Relaxed structures: AgMg(110) on ZrC(001) (rock salt structure)

The metal film is strained to fit the substrate, and the learned potential PET-MAD placed it. DFT then relaxed the substrate's upper half and the film's two nearest planes, with the rest of the film rigid.

The substrate's slab alone (16 C and 16 Zr atoms), relaxed in r2SCAN+rVV10:
32
Lattice="3.3255 3.3255 0 -6.651 6.651 0 0 0 27.8292" pbc="T T F"
C 0 -0.001 5.5
C 0 3.325 5.5
C -3.325 6.65 5.5
C 0 6.65 5.5
Zr -1.663 1.663 5.564
Zr 1.663 1.663 5.564
Zr -4.988 4.988 5.564
Zr -1.663 4.988 5.564
Zr 0 0 7.835
C -1.663 1.663 7.835
C 1.663 1.663 7.835
Zr -3.325 3.325 7.835
Zr 0 3.325 7.835
C -4.988 4.988 7.835
C -1.663 4.988 7.835
Zr -3.325 6.651 7.835
C 0 0 10.194
Zr -1.663 1.663 10.168
Zr 1.663 1.663 10.168
C -3.325 3.325 10.194
C 0 3.326 10.194
Zr -4.988 4.988 10.168
Zr -1.663 4.988 10.168
C -3.325 6.651 10.194
Zr 0 0 12.45
Zr -3.326 3.326 12.45
Zr 0 3.326 12.45
Zr -3.325 6.651 12.45
C -1.663 1.663 12.504
C 1.663 1.663 12.505
C -4.988 4.989 12.504
C -1.663 4.989 12.505

The strained film alone (12 Ag and 12 Mg atoms), relaxed in r2SCAN+rVV10:
24
Lattice="3.3255 3.3255 0 -6.651 6.651 0 0 0 27.8292" pbc="T T F"
Mg -1.636 1.936 14.558
Mg -3.853 4.153 14.558
Mg -6.07 6.37 14.558
Ag 1.138 2.489 14.801
Ag -1.079 4.706 14.801
Ag -3.296 6.923 14.801
Ag -0.533 0.822 16.986
Ag -2.75 3.039 16.986
Ag -4.967 5.256 16.986
Mg 0.022 3.592 17.108
Mg -2.195 5.809 17.108
Mg -4.412 8.026 17.108
Mg -1.64 1.93 19.453
Ag 1.131 2.485 19.453
Mg -3.857 4.147 19.453
Ag -1.086 4.702 19.453
Mg -6.074 6.364 19.453
Ag -3.303 6.919 19.453
Ag -0.532 0.822 21.778
Ag -2.749 3.039 21.778
Mg 0.023 3.593 21.778
Ag -4.966 5.256 21.778
Mg -2.194 5.81 21.778
Mg -4.411 8.027 21.778
